Relaxed point defects in CsGaGe4Se10 (I-4)

Each is one defect in a periodic cell, named by the atoms that it adds and removes. Nearby atoms may have rearranged, and its site needn't be the most stable one. Unless it was free, the lattice is the bulk crystal's, which may come from another functional.

One Se vacancy (Cs3Ga3Ge12Se29, charge +2), loosely relaxed in r2SCAN+rVV10:
47
Lattice="4.3862 4.3862 7.5909 -8.7724 8.7724 0 -13.1586 -4.3862 7.5909" pbc="T T T"
Se -6.857 7.4 0.571
Se -1.423 1.311 0.758
Se -5.359 1.87 2.598
Se -11.935 7.056 2.707
Ga -4.466 8.675 3.77
Ga -4.346 0.133 3.892
Se -6.129 -1.151 4.846
Se -13.065 4.337 4.786
Se -4.315 4.483 4.87
Se -11.456 0.942 5.076
Se -2.518 1.118 5.08
Se -6.237 7.767 5.086
Ge -13.943 5.989 6.225
Ge -12.457 2.654 6.336
Ge -3.52 2.823 6.339
Ge -5.139 6.118 6.355
Se -11.52 -1.67 6.962
Se -5.911 10.498 7.09
Cs -8.403 0.279 7.362
Se -15.872 5.283 7.428
Se -14.267 1.694 7.525
Se -1.672 3.571 7.629
Se -6.998 5.322 7.589
Se -10.648 3.312 7.722
Se -12.344 6.935 7.691
Se -3.46 7.119 7.703
Se -5.126 1.823 7.767
Cs -9.067 8.651 7.94
Ge -19.808 5.313 8.389
Ge -6.407 12.239 8.527
Ge -14.985 3.559 8.803
Ge -5.964 3.699 8.968
Ge -11.673 5.051 8.974
Ge -2.695 5.248 8.964
Se -16.739 2.559 9.992
Se -7.712 2.665 10.136
Se -18.719 6.162 10.185
Se -13.382 4.24 10.397
Se -10.149 6.139 10.379
Se -4.363 4.551 10.485
Ga -8.86 4.387 11.351
Se -8.592 -0.039 12.342
Se -10.559 3.192 12.623
Se -15.83 5.389 12.553
Ge -9.188 1.732 13.755
Ge -16.98 6.963 13.806
Cs -13.187 4.217 14.956

One Se vacancy (Cs3Ga3Ge12Se29, charge -2), loosely relaxed in r2SCAN+rVV10:
47
Lattice="4.3862 4.3862 7.5909 -8.7724 8.7724 0 -13.1586 -4.3862 7.5909" pbc="T T T"
Cs -4.382 4.387 0.02
Ge -10.131 8.225 1.919
Se -12.415 7.022 2.347
Se -5.634 1.793 2.57
Ga -4.493 -0.059 3.674
Se -4.453 4.34 4.679
Se -12.995 4.505 4.759
Se -6.246 7.625 4.843
Se -2.649 1.029 4.854
Se -11.339 1.149 4.936
Se -6.196 -0.959 5.152
Ge -3.694 2.66 6.166
Ge -5.218 6.005 6.165
Ge -12.389 2.77 6.255
Ge -13.866 6.103 6.284
Se -5.502 1.751 7.448
Se -19.121 3.484 7.399
Se -12.035 -1.787 7.543
Se -1.853 3.297 7.521
Se -15.741 5.345 7.528
Se -7.048 5.347 7.531
Se -3.45 6.918 7.464
Cs -8.537 8.919 7.486
Se -14.105 1.782 7.564
Se -10.517 3.399 7.587
Se -12.115 7.05 7.6
Cs -8.88 -0.107 7.732
Se 1.921 5.457 7.864
Se -5.136 10.655 8.01
Ge -6.116 3.578 8.828
Ge -2.779 5.078 8.803
Ge -14.791 3.643 8.88
Ge -11.452 5.161 8.877
Ge -20.451 4.944 8.969
Se -18.647 6.136 10.144
Se -9.769 6.16 10.143
Se -16.416 2.618 10.185
Se -7.73 2.563 10.175
Se -4.424 4.286 10.3
Se -13.138 4.446 10.369
Ga -17.573 4.44 11.351
Ga -8.762 4.36 11.425
Se -8.937 -0.094 12.531
Se -10.519 3.302 12.628
Se -15.843 5.339 12.717
Ge -9.489 1.679 14.029
Ge -16.734 7.093 14.037

One Se vacancy (Cs3Ga3Ge12Se29, charge +1, atomic moments summing to 0.6 μB), loosely relaxed in r2SCAN+rVV10:
47
Lattice="4.3862 4.3862 7.5909 -8.7724 8.7724 0 -13.1586 -4.3862 7.5909" pbc="T T T"
Se -0.658 1.141 0.898
Ge -10.105 7.542 1.676
Se -12.381 7.361 2.242
Se -5.536 2.006 2.68
Ga -4.599 8.657 3.627
Ga -4.406 0.222 3.859
Se -4.211 4.482 4.838
Se -12.976 4.624 4.809
Se -2.51 1.117 5.026
Se -11.32 1.284 4.951
Se -6.311 7.677 4.994
Se -6.169 -0.872 5.087
Ge -3.537 2.785 6.337
Ge -12.411 2.862 6.287
Ge -5.17 6.084 6.285
Ge -13.962 6.164 6.298
Se -11.109 -2.171 6.456
Se -14.227 1.816 7.407
Se -15.891 5.345 7.435
Se -7.019 5.271 7.525
Se -5.729 10.331 7.481
Se -5.23 1.806 7.686
Se -10.624 3.472 7.737
Se -1.691 3.548 7.653
Se -3.543 7.09 7.694
Se -19.742 2.916 7.811
Cs -9.007 8.55 7.797
Cs -8.601 0.083 7.933
Se -12.431 7.038 7.887
Ge -20.13 5.18 8.332
Ge -15.007 3.592 8.767
Ge -6.008 3.668 8.947
Ge -2.728 5.256 8.973
Ge -11.685 5.117 9.072
Se -16.809 2.548 9.848
Se -18.987 6.073 10.125
Se -7.747 2.738 10.213
Se -13.4 4.176 10.407
Se -4.385 4.456 10.45
Se -10.174 6.217 10.487
Ga -8.743 4.549 11.445
Se -9.2 -0.265 12.377
Se -15.961 5.353 12.394
Se -10.372 3.276 12.761
Ge -9.002 1.662 13.677
Ge -17.082 6.831 13.81
Cs -13.264 4.172 14.81

One Se vacancy (Cs3Ga3Ge12Se29, charge -1, atomic moments summing to 0.7 μB), loosely relaxed in r2SCAN+rVV10:
47
Lattice="4.3862 4.3862 7.5909 -8.7724 8.7724 0 -13.1586 -4.3862 7.5909" pbc="T T T"
Ge -10.109 8.242 1.518
Se -5.48 1.789 2.603
Se -11.987 7.04 2.595
Ga -4.344 -0.021 3.757
Ga -4.491 8.836 3.769
Se -13.075 4.4 4.784
Se -4.325 4.387 4.781
Se -6.143 -1.014 5.032
Se -11.357 1.048 5.001
Se -2.537 1.048 4.971
Se -6.246 7.677 4.973
Ge -5.166 6.046 6.235
Ge -12.403 2.699 6.28
Ge -3.592 2.688 6.252
Ge -13.872 6.076 6.251
Se -5.357 1.745 7.541
Se -19.263 3.431 7.541
Se -15.761 5.342 7.492
Se -7.013 5.308 7.529
Se -12.225 -1.832 7.624
Se -14.121 1.76 7.623
Se -10.535 3.358 7.597
Se -1.754 3.417 7.568
Se 1.792 5.354 7.605
Se -12.118 7.004 7.554
Se -3.462 6.991 7.599
Cs -8.594 8.895 7.648
Se -5.26 10.644 7.735
Cs -8.909 -0.179 7.783
Ge -6.058 3.592 8.86
Ge -14.828 3.655 8.875
Ge -11.474 5.133 8.865
Ge -2.722 5.138 8.889
Ge -20.596 4.932 8.969
Se -16.545 2.681 10.108
Se -9.804 6.156 10.129
Se -7.699 2.572 10.163
Se -18.974 6.125 10.319
Se -4.394 4.343 10.355
Se -13.179 4.468 10.362
Ga -8.763 4.368 11.378
Se -8.788 -0.013 12.385
Se -10.567 3.322 12.536
Se -15.822 5.424 12.553
Ge -9.558 1.675 13.872
Ge -16.754 7.107 13.894
Cs -13.172 4.362 15.128

One Ga vacancy (Cs3Ga2Ge12Se30, charge -3), relaxed in r2SCAN+rVV10:
47
Lattice="4.3862 4.3862 7.5909 -8.7724 8.7724 0 -13.1586 -4.3862 7.5909" pbc="T T T"
Cs -4.475 4.265 0.185
Ge -10.559 7.949 1.395
Se -5.333 1.742 2.576
Se -12.155 6.956 2.577
Se -8.831 8.873 2.783
Ga -4.39 8.723 3.802
Se -4.553 4.293 4.786
Se -13.113 4.395 4.813
Se -6.204 -1.058 4.953
Se -11.382 1.048 5.017
Se -6.206 7.697 4.969
Se -2.694 0.891 5.079
Ge -3.56 2.617 6.214
Ge -13.973 6.16 6.185
Ge -12.434 2.709 6.287
Ge -5.139 6.034 6.255
Cs -8.618 -0.025 7.4
Se -12.095 -1.802 7.539
Se -1.809 3.518 7.525
Se -12.12 6.965 7.516
Se -14.172 1.739 7.601
Se -5.369 1.817 7.619
Se -10.569 3.305 7.641
Se -19.302 3.381 7.565
Se -15.721 5.336 7.608
Se -7.01 5.436 7.615
Se 1.796 5.372 7.59
Se -3.464 7.036 7.579
Cs -8.831 8.981 7.56
Se -5.321 10.563 7.614
Ge -14.832 3.605 8.925
Ge -6.015 3.686 8.895
Ge -20.277 5.103 8.898
Ge -11.485 5.142 8.863
Ge -2.605 5.26 8.945
Se -7.724 2.642 10.137
Se -18.556 6.119 10.116
Se -9.854 6.186 10.179
Se -16.429 2.527 10.256
Se -13.121 4.344 10.382
Se -4.365 4.468 10.377
Ga -8.781 4.394 11.371
Se -8.716 0.021 12.367
Se -15.735 5.467 12.523
Se -10.547 3.338 12.626
Ge -9.517 1.656 13.885
Ge -16.791 7.081 13.852

One Ga vacancy (Cs3Ga2Ge12Se30, charge -2, atomic moments summing to 0.6 μB), relaxed in r2SCAN+rVV10:
47
Lattice="4.3862 4.3862 7.5909 -8.7724 8.7724 0 -13.1586 -4.3862 7.5909" pbc="T T T"
Cs -4.482 4.287 0.159
Ge -10.552 7.904 1.344
Se -5.317 1.634 2.397
Se -12.158 6.891 2.503
Se -8.847 8.803 2.776
Ga -4.41 8.753 3.792
Se -4.754 4.189 4.741
Se -12.893 4.532 4.855
Se -6.228 7.651 4.909
Se -5.715 -0.768 5.033
Se -3.101 0.708 5.034
Se -11.331 1.121 5.056
Ge -3.789 2.561 6.212
Ge -5.203 5.982 6.207
Ge -12.359 2.789 6.338
Ge -13.761 6.233 6.285
Cs -8.653 -0.04 7.361
Se -1.901 3.352 7.395
Se -3.435 6.937 7.425
Se -14.186 1.835 7.526
Se -15.654 5.469 7.542
Cs -8.788 8.912 7.517
Se -12.136 -1.791 7.572
Se -19.309 3.405 7.571
Se 1.766 5.344 7.601
Se -7.037 5.431 7.639
Se -5.301 10.526 7.577
Se -5.496 1.79 7.69
Se -12.019 7.012 7.708
Se -10.519 3.311 7.756
Ge -2.617 5.165 8.802
Ge -14.829 3.684 8.869
Ge -20.298 5.114 8.913
Ge -6.047 3.707 8.955
Ge -11.443 5.125 8.995
Se -16.478 2.611 10.135
Se -18.595 6.157 10.134
Se -7.717 2.663 10.231
Se -4.297 4.432 10.347
Se -9.843 6.208 10.306
Se -13.164 4.34 10.414
Ga -8.747 4.422 11.478
Se -8.73 0.025 12.361
Se -15.748 5.458 12.528
Se -10.523 3.361 12.696
Ge -16.783 7.095 13.844
Ge -9.534 1.625 13.916

One interstitial Se atom (Cs3Ga3Ge12Se31, charge -2), loosely relaxed in r2SCAN+rVV10:
49
Lattice="4.3862 4.3862 7.5909 -8.7724 8.7724 0 -13.1586 -4.3862 7.5909" pbc="T T T"
Ge -10.443 7.664 1.292
Se -12.405 7.156 2.536
Se -5.576 1.994 2.657
Se -8.862 8.667 2.775
Ga -4.411 0.212 3.806
Se -12.77 4.72 4.695
Se -4.179 4.396 4.779
Se -6.156 7.609 4.881
Se -11.337 1.139 4.999
Se -2.552 1.133 5.018
Se -6.134 -0.844 5.149
Ge -12.326 2.912 6.17
Ge -5.092 6.038 6.212
Ge -13.857 6.159 6.281
Ge -3.564 2.754 6.353
Se 1.841 4.928 7.316
Se -14.143 1.939 7.367
Se -6.986 5.268 7.409
Se -19.374 3.299 7.523
Se -15.792 5.438 7.504
Se -3.319 6.977 7.484
Se -12.294 -1.907 7.641
Se -5.34 1.793 7.613
Se -10.497 3.488 7.595
Cs -8.771 8.639 7.587
Se -1.741 3.354 7.744
Cs -8.918 -0.021 7.792
Se -12.233 7.108 7.777
Se -5.471 9.784 8.287
Ge -14.84 3.7 8.799
Ge -6.034 3.681 8.876
Ge -20.295 4.965 8.875
Ge -11.485 5.182 8.944
Ge -2.705 5.196 8.916
Se -16.485 2.608 10.03
Se -6.156 8.369 10.036
Se -7.667 2.642 10.179
Se -18.723 6.108 10.198
Se -9.815 6.195 10.228
Se -13.179 4.336 10.36
Se -4.414 4.494 10.379
Ga -17.506 4.376 11.352
Ga -8.752 4.398 11.429
Se -8.466 0.04 12.192
Se -15.795 5.415 12.602
Se -10.511 3.313 12.655
Ge -9.461 1.478 13.716
Ge -17.104 6.994 13.944
Cs -13.153 4.366 15.109

One interstitial Se atom (Cs3Ga3Ge12Se31, charge -1, atomic moments summing to 0.6 μB), loosely relaxed in r2SCAN+rVV10:
49
Lattice="4.3862 4.3862 7.5909 -8.7724 8.7724 0 -13.1586 -4.3862 7.5909" pbc="T T T"
Ge -10.535 7.801 1.278
Se -12.407 7.143 2.541
Se -5.58 1.973 2.667
Se -8.851 8.526 2.773
Ga -4.416 0.203 3.814
Se -4.233 4.407 4.782
Se -12.889 4.614 4.785
Se -2.549 1.14 4.989
Se -11.309 1.183 4.98
Se -6.141 7.668 4.952
Se -6.14 -0.896 5.133
Ge -5.092 6.052 6.241
Ge -12.344 2.846 6.26
Ge -3.579 2.754 6.325
Ge -13.883 6.14 6.303
Se 1.807 4.992 7.265
Se -14.121 1.836 7.465
Se -15.796 5.345 7.469
Se -6.977 5.3 7.46
Se -3.282 6.964 7.471
Cs -8.925 8.583 7.538
Se -5.347 1.781 7.589
Se -19.297 3.301 7.6
Se -10.5 3.466 7.64
Se -12.306 -1.909 7.709
Se -1.753 3.348 7.715
Cs -8.895 -0.064 7.766
Se -12.281 7.067 7.797
Se -5.644 10.016 7.913
Ge -14.835 3.649 8.825
Ge -6.027 3.659 8.865
Ge -20.293 4.964 8.925
Ge -2.697 5.183 8.908
Ge -11.51 5.151 8.977
Se -5.89 8.624 9.724
Se -16.512 2.621 10.063
Se -7.702 2.664 10.143
Se -18.754 6.123 10.266
Se -9.887 6.206 10.286
Se -13.195 4.305 10.392
Se -4.41 4.473 10.367
Ga -17.495 4.399 11.39
Ga -8.719 4.428 11.422
Se -8.418 0.046 12.239
Se -10.466 3.317 12.642
Se -15.726 5.423 12.596
Ge -9.435 1.514 13.74
Ge -16.913 7.031 13.933
Cs -13.095 4.297 15.136

One interstitial Se atom (Cs3Ga3Ge12Se31, charge -3, atomic moments summing to 0.7 μB), relaxed in r2SCAN+rVV10:
49
Lattice="4.3862 4.3862 7.5909 -8.7724 8.7724 0 -13.1586 -4.3862 7.5909" pbc="T T T"
Ge -10.412 7.71 1.268
Se -12.339 7.151 2.552
Se -5.555 1.976 2.654
Se -8.844 8.754 2.753
Ga -4.425 0.174 3.82
Se -12.933 4.707 4.624
Se -4.229 4.4 4.792
Se -6.177 7.698 4.942
Se -11.323 1.13 4.993
Se -2.556 1.11 5.026
Se -6.156 -0.839 5.189
Ge -13.877 6.108 6.245
Ge -5.097 6.09 6.219
Ge -3.558 2.753 6.343
Ge -12.433 2.861 6.252
Se 1.881 4.949 7.242
Se -6.991 5.284 7.394
Se -19.359 3.31 7.527
Se -15.774 5.331 7.493
Se -3.291 7.01 7.467
Se -12.251 -1.876 7.6
Se -14.304 1.637 7.563
Se -10.392 3.498 7.565
Cs -8.91 -0.024 7.743
Se -5.294 1.807 7.661
Se -1.716 3.376 7.713
Se -12.238 7.031 7.737
Cs -8.741 8.64 7.741
Se -5.43 9.805 8.276
Ge -14.881 3.53 8.798
Ge -6.043 3.708 8.882
Ge -20.268 5.001 8.854
Ge -11.462 5.1 8.913
Ge -2.699 5.21 8.899
Se -6.08 8.425 10.037
Se -16.594 2.628 10.104
Se -7.674 2.657 10.156
Se -18.735 6.171 10.209
Se -13.195 4.263 10.308
Se -9.898 6.203 10.278
Se -4.443 4.599 10.37
Ga -17.518 4.442 11.38
Ga -8.723 4.441 11.427
Se -8.376 0.059 12.18
Se -10.498 3.298 12.591
Se -15.775 5.47 12.604
Ge -9.418 1.508 13.668
Ge -17.093 7.039 13.942
Cs -13.149 4.339 15.062

One interstitial Cs atom (Cs4Ga3Ge12Se30, charge +1), relaxed in r2SCAN+rVV10:
49
Lattice="4.3862 4.3862 7.5909 -8.7724 8.7724 0 -13.1586 -4.3862 7.5909" pbc="T T T"
Ge -10.538 7.979 1.26
Se -5.452 1.739 2.486
Se -12.198 6.91 2.517
Se -8.873 8.645 2.792
Cs -9.553 3.839 3.204
Ga -4.459 -0.06 3.752
Ga -4.417 8.767 3.801
Se -4.625 4.409 4.746
Se -13.252 4.3 4.789
Se -2.688 1.118 4.868
Se -6.232 -1.087 4.995
Se -11.404 0.987 5.021
Se -6.243 7.747 5.005
Ge -3.755 2.734 6.171
Ge -12.442 2.658 6.289
Ge -13.941 6.035 6.255
Ge -5.21 6.099 6.277
Se -1.845 3.442 7.392
Cs -8.935 8.878 7.37
Se -5.464 1.804 7.527
Se -10.534 3.412 7.484
Se 1.703 5.312 7.514
Se -12.168 6.988 7.504
Se -3.391 7.013 7.514
Se -5.451 10.513 7.536
Cs -17.452 0.036 7.557
Se -15.782 5.303 7.558
Se -12.288 -1.823 7.675
Cs -8.837 -0.102 7.714
Se -14.068 1.729 7.721
Se -19.364 3.346 7.661
Se -7.009 5.512 7.718
Ge -11.457 5.149 8.829
Ge -2.727 5.123 8.793
Ge -14.808 3.639 8.937
Ge -6.095 3.641 8.882
Ge -20.335 5.085 8.95
Se -9.763 6.145 10.087
Se -16.461 2.601 10.217
Se -7.678 2.553 10.195
Se -18.717 6.156 10.244
Se -4.361 4.376 10.326
Se -13.12 4.482 10.357
Ga -8.805 4.329 11.349
Se -8.74 -0.028 12.397
Se -10.591 3.287 12.561
Se -15.776 5.4 12.617
Ge -9.562 1.634 13.853
Ge -16.795 7.063 13.886

One interstitial Ga atom (Cs3Ga4Ge12Se30, charge +3), loosely relaxed in r2SCAN+rVV10:
49
Lattice="4.3862 4.3862 7.5909 -8.7724 8.7724 0 -13.1586 -4.3862 7.5909" pbc="T T T"
Cs -4.517 4.282 0.153
Ge -10.301 8.007 1.221
Se -5.374 1.69 2.64
Se -11.899 6.917 2.562
Se -8.569 8.631 2.689
Ga -4.366 8.57 3.653
Ga -4.236 -0.076 3.789
Se -11.232 1.533 4.718
Se -4.439 4.312 4.836
Se -13.323 4.734 4.969
Se -2.542 0.953 5.128
Se -6.003 7.738 5.109
Se -6.16 -0.863 5.18
Ge -12.385 2.938 6.167
Ge -3.583 2.674 6.334
Ge -5.067 5.988 6.364
Ge -14.1 6.265 6.533
Se -19.186 3.54 7.242
Se -14.103 1.688 7.309
Cs -8.893 0.371 7.359
Se -10.543 3.83 7.414
Se -5.202 10.583 7.37
Se -12.081 -1.733 7.568
Se -5.357 1.764 7.636
Se -1.697 3.401 7.571
Se -6.966 5.37 7.64
Se 1.855 5.401 7.596
Cs -8.648 8.838 7.609
Se -3.41 6.973 7.73
Se -15.849 5.342 8.017
Se -12.794 7.178 8.513
Ge -20.173 5.113 8.759
Ge -14.82 3.226 8.867
Ge -5.98 3.646 8.927
Ge -2.654 5.07 8.946
Ge -11.425 5.197 9.075
Ga -14.506 6.055 10.025
Se -18.467 6.041 10.07
Se -7.697 2.683 10.19
Se -16.336 2.283 10.33
Se -9.84 6.301 10.296
Se -13.082 4.032 10.433
Se -4.303 4.282 10.446
Ga -8.602 4.501 11.405
Se -8.876 0.165 12.203
Se -15.603 5.644 12.214
Se -10.4 3.571 12.73
Ge -16.757 7.338 13.64
Ge -9.474 1.753 13.881

One interstitial Ga atom (Cs3Ga4Ge12Se30, charge +1), loosely relaxed in r2SCAN+rVV10:
49
Lattice="4.3862 4.3862 7.5909 -8.7724 8.7724 0 -13.1586 -4.3862 7.5909" pbc="T T T"
Ge -10.467 8.01 1.312
Se -5.527 1.842 2.635
Se -12.16 7.007 2.569
Se -8.805 8.734 2.818
Ga -4.404 0.034 3.784
Ga -4.376 8.76 3.793
Se -13.161 4.38 4.733
Se -4.505 4.461 4.831
Se -2.613 1.193 4.912
Se -6.174 -1.01 5.025
Se -11.396 0.999 4.959
Se -6.216 7.75 5.011
Ge -12.411 2.719 6.227
Ge -13.891 6.064 6.231
Ge -3.68 2.772 6.251
Ge -5.201 6.128 6.319
Cs -8.836 8.926 7.443
Se -10.512 3.397 7.477
Se -15.738 5.326 7.522
Se -12.118 6.994 7.5
Cs -8.818 -0.11 7.64
Cs -17.531 0.045 7.621
Se -14.078 1.76 7.606
Se -5.392 1.757 7.558
Se -19.333 3.433 7.578
Se -1.825 3.491 7.553
Se 1.724 5.338 7.586
Se -5.369 10.522 7.629
Se -12.261 -1.769 7.657
Se -7.027 5.447 7.739
Se -3.521 7.088 7.707
Ge -11.44 5.134 8.809
Ge -6.123 3.548 8.893
Ge -14.784 3.639 8.89
Ge -20.303 5.128 8.922
Ge -2.735 5.192 8.899
Se -9.758 6.123 10.096
Ga -5.855 6.941 10.143
Se -7.717 2.496 10.21
Se -16.424 2.598 10.191
Se -18.642 6.151 10.202
Se -13.106 4.46 10.331
Se -4.457 4.424 10.381
Ga -8.838 4.299 11.36
Se -8.834 -0.021 12.407
Se -10.609 3.309 12.612
Se -15.767 5.427 12.623
Ge -9.566 1.655 13.895
Ge -16.806 7.093 13.886

One interstitial Ga atom (Cs3Ga4Ge12Se30, charge +2, atomic moments summing to 0.6 μB), loosely relaxed in r2SCAN+rVV10:
49
Lattice="4.3862 4.3862 7.5909 -8.7724 8.7724 0 -13.1586 -4.3862 7.5909" pbc="T T T"
Cs -4.462 4.295 0.112
Ge -10.343 8.02 1.278
Se -5.392 1.731 2.616
Se -11.955 6.945 2.6
Se -8.611 8.702 2.727
Ga -4.385 8.622 3.723
Ga -4.283 -0.036 3.8
Se -11.266 1.381 4.805
Se -4.425 4.346 4.828
Se -13.333 4.591 4.885
Se -6.157 -0.927 5.113
Se -2.544 1.024 5.06
Se -6.093 7.711 5.081
Ge -12.388 2.872 6.195
Ge -3.594 2.696 6.313
Ge -5.101 6.008 6.351
Ge -13.969 6.217 6.424
Cs -8.864 0.243 7.437
Se -14.095 1.754 7.448
Se -19.231 3.468 7.355
Se -10.511 3.669 7.43
Se -5.261 10.557 7.503
Se -12.093 -1.764 7.557
Se -5.339 1.744 7.624
Se -1.72 3.429 7.567
Se -6.979 5.345 7.638
Se 1.837 5.385 7.602
Cs -8.697 8.832 7.622
Se -3.429 6.998 7.704
Se -15.739 5.465 7.944
Se -12.429 7.171 8.027
Ge -20.173 5.117 8.796
Ge -14.809 3.418 8.906
Ge -5.989 3.616 8.923
Ge -2.679 5.107 8.936
Ge -11.394 5.211 8.941
Se -18.465 6.066 10.08
Ga -14.461 6.473 10.112
Se -7.679 2.627 10.204
Se -9.804 6.239 10.242
Se -16.361 2.395 10.283
Se -13.08 4.256 10.4
Se -4.316 4.292 10.432
Ga -8.646 4.437 11.41
Se -8.848 0.068 12.277
Se -15.701 5.51 12.408
Se -10.44 3.496 12.712
Ge -16.782 7.21 13.74
Ge -9.483 1.708 13.878

One interstitial Ge atom (Cs3Ga3Ge13Se30, charge +2), loosely relaxed in r2SCAN+rVV10:
49
Lattice="4.3862 4.3862 7.5909 -8.7724 8.7724 0 -13.1586 -4.3862 7.5909" pbc="T T T"
Ge -10.436 8.007 1.335
Se -5.434 1.843 2.636
Se -12.1 6.977 2.619
Se -8.746 8.684 2.827
Ga -4.336 0.009 3.807
Se -13.316 4.401 4.648
Se -11.422 1.05 4.796
Se -2.586 1.298 4.876
Se -4.683 4.508 4.919
Se -6.146 -0.96 5.058
Se -6.18 7.81 5.089
Ge -12.455 2.787 6.12
Ge -3.692 2.823 6.239
Ge -13.944 6.051 6.246
Ge -5.18 6.219 6.422
Se -10.505 3.448 7.299
Cs -8.875 8.987 7.407
Se -14.071 1.741 7.496
Se -19.333 3.484 7.492
Se -1.824 3.559 7.521
Se -12.151 6.993 7.476
Cs -17.561 0.101 7.589
Se -5.366 1.742 7.566
Se -15.783 5.336 7.557
Se -5.377 10.533 7.613
Se -12.284 -1.759 7.683
Cs -8.883 -0.104 7.671
Se 1.716 5.361 7.674
Se -3.533 7.175 7.85
Se -6.954 5.544 8.024
Ge -11.48 5.099 8.724
Ge -14.781 3.6 8.833
Ge -20.29 5.123 8.908
Ge -2.651 5.245 8.906
Ge -6.113 3.446 8.956
Se -9.78 6.037 10.026
Se -16.376 2.542 10.189
Se -18.598 6.112 10.17
Ge -5.772 6.64 10.227
Se -7.667 2.384 10.292
Se -13.066 4.333 10.273
Se -4.409 4.432 10.419
Ga -8.904 4.205 11.294
Ga -17.485 4.344 11.356
Se -8.956 -0.021 12.404
Se -15.753 5.463 12.581
Se -10.611 3.319 12.66
Ge -9.591 1.64 13.944
Ge -16.823 7.108 13.852

One interstitial Ge atom (Cs3Ga3Ge13Se30, charge +1, atomic moments summing to 0.6 μB), loosely relaxed in r2SCAN+rVV10:
49
Lattice="4.3862 4.3862 7.5909 -8.7724 8.7724 0 -13.1586 -4.3862 7.5909" pbc="T T T"
Ge -10.388 8.013 1.33
Se -5.425 1.83 2.612
Se -12.042 7 2.633
Se -8.699 8.73 2.804
Ga -4.333 0.025 3.81
Se -13.264 4.391 4.636
Se -11.425 1.056 4.784
Se -2.617 1.36 4.856
Se -6.159 -1.026 4.974
Se -6.176 7.837 5.06
Se -4.998 4.405 5.192
Ge -12.449 2.76 6.116
Ge -13.949 6.028 6.212
Ge -3.758 2.738 6.368
Ge -5.313 6.299 6.565
Se -14.119 1.723 7.445
Se -10.526 3.408 7.352
Se -1.823 3.692 7.415
Cs -8.928 9.121 7.401
Se -19.305 3.411 7.502
Se -15.793 5.311 7.52
Se -12.175 6.958 7.48
Se -12.197 -1.784 7.612
Cs -8.762 -0.061 7.573
Se 1.772 5.347 7.636
Cs -0.022 8.779 7.579
Se -5.359 10.518 7.619
Se -5.032 1.466 7.894
Se -3.543 7.21 7.896
Se -7.082 6.031 8.186
Ge -6.162 3.449 8.746
Ge -11.51 5.073 8.749
Ge -14.823 3.557 8.807
Ge -20.229 5.112 8.866
Ge -2.705 5.234 8.934
Se -18.519 6.1 10.1
Se -9.908 6.069 10.117
Se -7.715 2.424 10.192
Se -16.42 2.501 10.167
Ge -5.657 6.746 10.231
Se -13.119 4.273 10.263
Se -4.467 4.444 10.387
Ga -8.881 4.217 11.246
Ga -17.483 4.321 11.354
Se -8.868 -0.05 12.378
Se -10.571 3.299 12.648
Se -15.737 5.435 12.568
Ge -9.533 1.619 13.9
Ge -16.805 7.074 13.851

Se in place of one Cs atom (Cs2Ga3Ge12Se31, charge +1), loosely relaxed in r2SCAN+rVV10:
48
Lattice="4.3862 4.3862 7.5909 -8.7724 8.7724 0 -13.1586 -4.3862 7.5909" pbc="T T T"
Se -12.256 7.034 2.49
Se -5.365 1.89 2.616
Se -8.938 8.476 2.712
Ga -4.414 8.692 3.749
Ga -4.535 0.104 3.964
Se -13.255 4.298 4.782
Se -4.075 4.408 4.859
Se -6.242 -1.146 5.016
Se -11.381 0.933 5.03
Se -2.549 0.938 5.031
Se -6.167 7.634 4.999
Ge -12.363 2.667 6.243
Ge -3.609 2.602 6.265
Ge -13.879 6.001 6.301
Ge -5.077 6.051 6.288
Se -5.578 10.425 7.313
Se -1.597 3.69 7.377
Se 1.71 5.311 7.428
Se -10.476 3.409 7.464
Se -12.074 6.963 7.47
Se -19.421 3.259 7.622
Se -15.74 5.32 7.609
Se -6.898 5.297 7.581
Se -3.316 7.064 7.561
Se -12.304 -1.883 7.656
Se -13.998 1.728 7.69
Cs -8.882 -0.078 7.776
Se -5.107 1.689 7.785
Ge -6.096 12.302 8.624
Se -9.605 10.633 8.709
Ge -11.387 5.132 8.819
Ge -14.749 3.611 8.922
Ge -5.975 3.608 8.925
Ge -20.382 4.997 8.907
Ge -2.71 5.31 8.99
Se -9.645 6.121 10.006
Se -16.469 2.565 10.116
Se -7.562 2.519 10.216
Se -18.818 6.068 10.26
Se -4.278 4.366 10.411
Se -13.074 4.477 10.35
Ga -8.754 4.331 11.313
Se -8.694 -0.059 12.314
Se -10.565 3.215 12.441
Se -15.775 5.384 12.518
Ge -9.528 1.601 13.758
Ge -16.842 6.999 13.814
Cs -12.989 4.497 14.973

Se in place of one Cs atom (Cs2Ga3Ge12Se31, charge -1), loosely relaxed in r2SCAN+rVV10:
48
Lattice="4.3862 4.3862 7.5909 -8.7724 8.7724 0 -13.1586 -4.3862 7.5909" pbc="T T T"
Cs -4.402 4.39 0.031
Ge -10.448 7.96 1.27
Se -12.09 6.907 2.557
Se -5.411 1.726 2.67
Se -8.779 8.639 2.801
Ga -4.336 -0.116 3.808
Ga -4.382 8.772 3.84
Se -2.49 1.323 4.814
Se -13.332 4.262 4.763
Se -4.317 4.522 4.913
Se -6.147 -1.088 5.038
Se -11.459 0.964 5.025
Se -6.144 7.812 5.135
Se -9.713 9.206 6.231
Ge -12.463 2.666 6.26
Ge -13.93 5.972 6.287
Ge -3.615 2.812 6.372
Ge -5.122 6.166 6.421
Se -12.061 6.938 7.352
Se -10.562 3.329 7.516
Se -5.474 10.529 7.462
Se -12.202 -1.775 7.646
Cs -8.785 -0.032 7.585
Se -5.399 1.813 7.569
Se -19.324 3.389 7.604
Se -15.816 5.347 7.6
Se 1.753 5.382 7.635
Se -14.146 1.744 7.673
Se -1.738 3.274 7.741
Se -6.997 5.475 7.691
Se -3.369 7.065 7.745
Ge -11.441 5.146 8.77
Ge -14.82 3.648 8.918
Ge -6.054 3.68 8.914
Ge -20.307 5.106 8.924
Ge -2.695 5.102 8.936
Se -9.766 6.136 10.042
Se -7.709 2.573 10.147
Se -16.446 2.607 10.229
Se -18.636 6.145 10.181
Se -13.127 4.524 10.317
Se -4.394 4.378 10.44
Ga -8.842 4.341 11.327
Se -8.741 0.039 12.403
Se -10.602 3.288 12.598
Se -15.741 5.518 12.565
Ge -9.55 1.663 13.91
Ge -16.814 7.111 13.896
